Relaxed structures from a DFT study of the aqueous equilibrium [Cd(HO2)(H2O)5]⁺ + HO2⁻ ⇌ [Cd(HO2)2(H2O)5]; ligand, in any protonation state: peroxide

They can include metastable forms and fragments. Learned potentials proposed many of the starting structures.

A dissolved species (1 Cd, 10 H and 8 O atoms, singlet), relaxed in B3LYP-D4 in a continuum of water:
19
pbc="F F F"
Cd -0.089 -0.257 -0.223
O 1.916 1.839 -0.688
O 1.77 0.457 -1.18
O -1.993 -0.698 0.785
O -1.861 -1.915 1.594
O 0.989 0.896 1.729
O -0.796 -1.294 -2.295
O 0.583 -2.441 0.591
O -0.848 2.008 -0.902
H 1.304 -2.366 1.235
H 0.363 1.486 2.177
H -1.292 2.478 -0.18
H -1.765 -1.341 -2.33
H 2.751 2.125 -1.093
H -1.81 -1.57 2.502
H -0.245 -2.503 1.127
H 1.506 1.477 1.132
H 0.063 2.368 -0.92
H -0.547 -0.749 -3.06

A dissolved species (1 Cd, 8 H and 7 O atoms, singlet), relaxed in B3LYP-D4 in a continuum of water:
16
pbc="F F F"
Cd 0.423 -0.13 -0.502
O -0.006 -2.582 1.027
O 0.97 -2.22 -0.019
O 1.626 0.736 -2.103
O 1.357 2.169 -2.241
O 0.371 0.01 1.9
O -1.776 -1.092 -0.525
O -0.65 2.002 -0.48
H 0.267 -3.482 1.271
H 2.154 2.576 -1.859
H 0.179 -0.942 2.036
H -0.412 0.481 2.226
H -1.581 -1.831 0.087
H -2.428 -0.541 -0.064
H 0.006 2.384 -1.114
H -0.5 2.461 0.361

A dissolved species (1 Cd, 6 H and 6 O atoms, singlet), relaxed in B3LYP-D4 in a continuum of water:
13
pbc="F F F"
Cd 0.041 0.112 0.968
O 1.753 2.395 0.203
O 1.636 1.49 1.345
O -1.514 -1.123 1.77
O -1.706 -2.272 0.885
O 0.589 -1.712 -0.458
O -0.64 1.572 -0.784
H 2.504 2.023 -0.292
H -2.497 -2.023 0.375
H -0.236 -2.199 -0.226
H 0.505 -1.485 -1.398
H 0.2 2.085 -0.738
H -0.635 1.136 -1.651

A dissolved species (1 Cd, 10 H and 8 O atoms, singlet), relaxed in B3LYP-D4 in a continuum of water:
19
pbc="F F F"
Cd -0.003 -0.003 0.099
O 1.061 0.867 -2.5
O 1.698 0.436 -1.243
O -1.851 -0.246 1.267
O -1.693 -1.35 2.22
O 1.191 1.068 1.93
O -0.837 -1.074 -1.991
O 0.584 -2.163 1.037
O -0.83 2.115 -0.898
H 1.378 -2.1 1.591
H 2.143 1.118 1.748
H -0.277 2.011 -1.7
H -1.751 -0.814 -2.186
H 1.822 1.056 -3.074
H -1.552 -0.892 3.067
H -0.18 -2.103 1.663
H 1.122 0.539 2.742
H -1.745 2.038 -1.21
H -0.282 -0.503 -2.562

A dissolved species (1 Cd, 8 H and 7 O atoms, singlet), relaxed in B3LYP-D4 in a continuum of water:
16
pbc="F F F"
Cd 0.154 0.008 -0.325
O 0.144 2.994 -0.72
O -0.707 1.858 -1.08
O 0.376 -2.962 -0.788
O 1.27 -1.854 -0.441
O -0.47 0.077 1.973
O -1.748 -1.318 -1.057
O 2.135 1.356 0.073
H -0.525 -0.816 2.351
H 1.625 2.18 -0.117
H -1.206 -2.143 -1
H 0.695 -3.227 -1.668
H -0.325 3.389 0.034
H 2.347 1.393 1.019
H -2.409 -1.391 -0.351
H -1.356 0.456 2.097

A dissolved species (1 Cd, 8 H and 7 O atoms, singlet), relaxed in B3LYP-D4 in a continuum of water:
16
pbc="F F F"
Cd 0.543 0.277 -0.053
O 0.817 0.5 2.081
O -0.481 0.31 2.733
O 1.44 -2.205 -0.118
O 2.059 -2.297 -1.422
O -1.564 -0.707 0.468
O -0.59 2.382 -0.404
O 1.442 0.112 -1.977
H -0.771 1.221 2.915
H 0.643 -2.758 -0.214
H -2.304 -0.21 0.086
H -1.502 -0.41 1.407
H -1.33 2.493 0.215
H -0.994 2.432 -1.286
H 0.748 0.217 -2.645
H 1.844 -1.357 -1.789

A dissolved species (1 Cd, 8 H and 7 O atoms, singlet), relaxed in B3LYP-D4 in a continuum of water:
16
pbc="F F F"
Cd 0.079 -0.076 -0.542
O -0.09 2.622 0.481
O -0.628 1.976 -0.731
O 0.161 -2.967 -1.365
O 1.11 -1.924 -0.971
O -0.594 0.197 1.756
O -1.849 -1.171 -1.498
O 2.191 1.062 0.047
H -0.51 1.173 1.747
H 1.751 1.877 0.361
H -1.378 -2.039 -1.523
H 0.116 -3.529 -0.572
H -0.477 3.512 0.434
H 2.608 0.679 0.835
H -2.563 -1.278 -0.849
H 0.074 -0.112 2.389

A dissolved species (1 Cd, 10 H and 8 O atoms, singlet), relaxed in B3LYP-D4 in a continuum of water:
19
pbc="F F F"
Cd 0.252 0.323 0.242
O -0.059 0.639 2.421
O -0.292 -0.722 2.94
O 1.725 1.676 -0.731
O 1.138 1.93 -2.06
O -1.31 1.929 -0.757
O -1.646 -1.168 0.6
O 1.618 -1.528 1.068
O 0.32 -0.692 -1.972
H -0.522 -0.562 3.871
H 1.804 2.494 -2.486
H -2.035 1.489 -1.228
H -0.686 2.216 -1.456
H -1.451 -1.281 1.555
H -1.5 -2.042 0.205
H 1.43 -2.358 0.602
H 1.159 -1.608 1.928
H 0.621 0.128 -2.417
H -0.567 -0.863 -2.326

A dissolved species (1 Cd, 8 H and 7 O atoms, singlet), relaxed in B3LYP-D4 in a continuum of water:
16
pbc="F F F"
Cd 0.52 0.204 -0.068
O 2.681 -1.822 0.451
O 1.938 -1.301 -0.696
O -1.704 2.008 -0.457
O -0.38 2.174 0.169
O -1.665 -0.585 0.558
O 1.637 0.069 2.07
O -0.357 0.437 -2.364
H -0.805 -0.366 -2.672
H 1.043 -0.257 2.765
H -2.129 0.228 0.269
H -2.138 2.855 -0.26
H 2.271 -2.692 0.598
H 2.159 -0.716 1.776
H -1.996 -1.289 -0.021
H -1.075 1.053 -2.118

A dissolved species (1 Cd, 8 H and 7 O atoms, singlet), relaxed in B3LYP-D4 in a continuum of water:
16
pbc="F F F"
Cd -0.601 -0.143 0.147
O -0.177 -0.227 -2.79
O -1.33 -0.146 -1.89
O -0.681 2.485 0.45
O -1.004 2.646 1.852
O 1.547 0.333 -0.774
O -1.058 0.125 2.21
O 0.013 -2.473 0.252
H 1.234 0.132 -1.687
H 0.586 -2.729 -0.489
H -0.323 -0.228 2.732
H -0.164 -1.165 -3.046
H 0.253 2.761 0.407
H 2.201 -0.352 -0.565
H 0.529 -2.676 1.049
H -1.024 1.657 2.144

A dissolved species (1 Cd, 10 H and 8 O atoms, singlet), relaxed in B3LYP-D4 in a continuum of water:
19
pbc="F F F"
Cd 0.093 0.521 0.452
O 0.234 -1.118 -2.022
O 1.183 -0.267 -1.29
O -0.611 -1.962 0.869
O -0.211 -2.937 -0.114
O 2.135 0.131 1.743
O -1.005 1.092 2.184
O -1.764 0.583 -1.237
O 0.927 2.745 -0.132
H -0.036 -2.366 -0.913
H 0.378 3.429 0.284
H -1.313 -0.08 -1.801
H -1.922 1.25 1.917
H 1.915 -0.089 2.663
H -2.56 0.137 -0.908
H 0.706 -1.318 -2.848
H -1.584 -1.998 0.834
H 0.836 2.901 -1.086
H 2.597 -0.654 1.406

A dissolved species with 12 outer waters (1 Cd, 34 H and 20 O atoms, singlet), relaxed in B3LYP-D4 in a continuum of water:
55
pbc="F F F"
Cd -0.194 -0.001 -0.154
O 1.975 1.707 -1.436
O 1.75 0.275 -1.254
O -1.992 0.492 1.134
O -1.711 0.358 2.559
O 0.921 1.896 1.094
O -1.42 -1.277 -1.711
O 0.313 -2.041 0.819
O -0.807 2.031 -1.557
H 1.181 -2.426 0.538
H 0.18 2.531 1.179
H -1.147 2.629 -0.853
H -2.257 -1.441 -1.218
H 2.967 1.774 -1.413
H -2.568 0.014 2.931
H 0.4 -1.864 1.792
H 1.41 2.149 0.279
H 0.11 2.314 -1.73
H -1.668 -0.682 -2.466
O -4.179 -2.934 2.229
H -3.989 -2.454 1.383
H -5.072 -3.294 2.124
O 4.691 1.597 -1.154
H 5.07 2.343 -0.665
H 4.567 0.883 -0.485
O -3.528 -1.37 0.084
H -4.328 -0.943 -0.257
H -3.017 -0.643 0.561
O 0.15 0.216 -5.356
H 0.526 1.054 -5.666
H 0.83 -0.16 -4.734
O 3.677 -0.469 0.4
H 2.912 -0.206 -0.196
H 3.402 -0.163 1.291
O 2.763 -3.019 0.085
H 3.114 -3.648 0.733
H 3.238 -2.167 0.259
O -1.613 3.065 0.843
H -2.29 3.654 1.205
H -1.915 2.118 1.01
O 1.862 -0.905 -3.586
H 2.793 -0.906 -3.852
H 1.838 -0.431 -2.697
O -1.963 0.584 -3.623
H -1.63 1.246 -2.979
H -1.232 0.489 -4.282
O -3.946 -0.638 3.7
H -4.735 -0.1 3.536
H -4.116 -1.493 3.229
O 0.391 -1.197 3.384
H -0.371 -0.621 3.132
H 1.175 -0.609 3.31
O 2.523 0.506 2.783
H 1.958 1.14 2.279
H 3.002 1.038 3.437

A dissolved species with 12 outer waters (1 Cd, 32 H and 19 O atoms, singlet), relaxed in B3LYP-D4 in a continuum of water:
52
pbc="F F F"
Cd 0.548 0.149 -0.568
O 0.757 3.018 0.621
O 0.134 2.346 -0.516
O 0.927 -2.978 -1.064
O 1.637 -1.826 -0.522
O -0.921 -0.596 1.236
O -1.316 -0.34 -1.946
O 2.198 0.802 1.107
H -1.288 -1.417 0.833
H 1.819 1.714 1.139
H -1.664 -1.17 -1.554
H 1.237 -3.717 -0.476
H 0.007 3.095 1.262
H 1.895 0.365 1.934
H -2.021 0.336 -1.792
H -1.689 0.025 1.305
O 2.673 -2.537 1.837
H 2.15 -2.026 2.486
H 2.319 -2.217 0.96
O -2.981 1.173 1.279
H -3.191 1.316 0.318
H -3.816 0.94 1.711
O -1.65 -2.637 -0.42
H -2.149 -3.466 -0.384
H -0.714 -2.876 -0.663
O -1.8 3.817 -1.491
H -2.089 4.406 -0.759
H -1.017 3.305 -1.11
O 1.841 0.666 -2.568
H 2.595 0.025 -2.554
H 2.239 1.544 -2.463
O -1.467 3.227 2.2
H -1.391 3.195 3.166
H -2.053 2.47 1.944
O 1.787 -4.865 0.731
H 1.034 -5.272 1.187
H 2.1 -4.146 1.335
O -3.209 1.57 -1.382
H -4.048 1.604 -1.865
H -2.778 2.47 -1.488
O 3.529 -1.448 -2.236
H 4.387 -1.356 -1.796
H 2.851 -1.64 -1.501
O 0.999 -0.684 3.154
H 0.722 -0.383 4.031
H 0.187 -0.687 2.589
O -2.48 5.36 0.775
H -2.171 4.654 1.391
H -3.433 5.432 0.936
O 3.105 -3.711 -3.782
H 3.301 -2.907 -3.244
H 2.357 -4.121 -3.323

A dissolved species with 12 outer waters (1 Cd, 36 H and 21 O atoms, singlet), relaxed in B3LYP-D4 in a continuum of water:
58
pbc="F F F"
Cd 0.08 -0.452 -0.517
O 2.151 -0.543 1.824
O 1.333 0.453 1.139
O -2.178 -0.404 -0.765
O -2.748 -1.542 -1.469
O 1.218 0.672 -2.286
O -0.275 -2.312 -2.029
O 2.469 -1.674 -0.663
O 0.011 -2.188 1.305
O -0.735 1.949 -0.097
H 2.562 0.015 2.54
H -3.016 -2.171 -0.742
H 1.951 1.124 -1.805
H 0.677 1.39 -2.71
H 0.125 -2.057 -2.896
H -1.256 -2.187 -2.077
H 2.214 -2.61 -0.577
H 2.667 -1.387 0.252
H 0.325 -3.006 0.855
H 0.793 -1.823 1.771
H -1.295 2.189 -0.856
H -0.075 2.668 0.011
O 1.271 3.812 0.468
H 2.005 3.272 0.086
H 1.345 4.694 0.073
O 1.218 -1.379 -4.102
H 0.801 -1.058 -4.916
H 1.349 -0.576 -3.544
O 2.882 1.83 -0.431
H 2.37 1.266 0.24
H 3.823 1.681 -0.262
O -0.333 2.503 -3.54
H -0.143 3.411 -3.258
H -1.209 2.287 -3.136
O 1.061 3.159 3.207
H 0.34 2.488 3.175
H 1.148 3.462 2.276
O -2.992 0.175 1.687
H -2.781 -0.054 0.733
H -3.843 0.637 1.675
O -0.558 0.907 2.984
H -1.43 0.768 2.562
H 0.106 0.702 2.269
O -2.584 1.664 -2.282
H -3.472 2.023 -2.149
H -2.51 0.829 -1.714
O 3.023 1.254 3.642
H 3.891 1.629 3.43
H 2.378 1.991 3.485
O -3.515 -3.341 0.394
H -3.098 -4.193 0.194
H -3.121 -3.058 1.262
O 0.926 -4.103 -0.428
H 0.409 -3.649 -1.137
H 0.791 -5.055 -0.545
O -2.379 -2.332 2.654
H -1.468 -2.327 2.277
H -2.702 -1.422 2.46
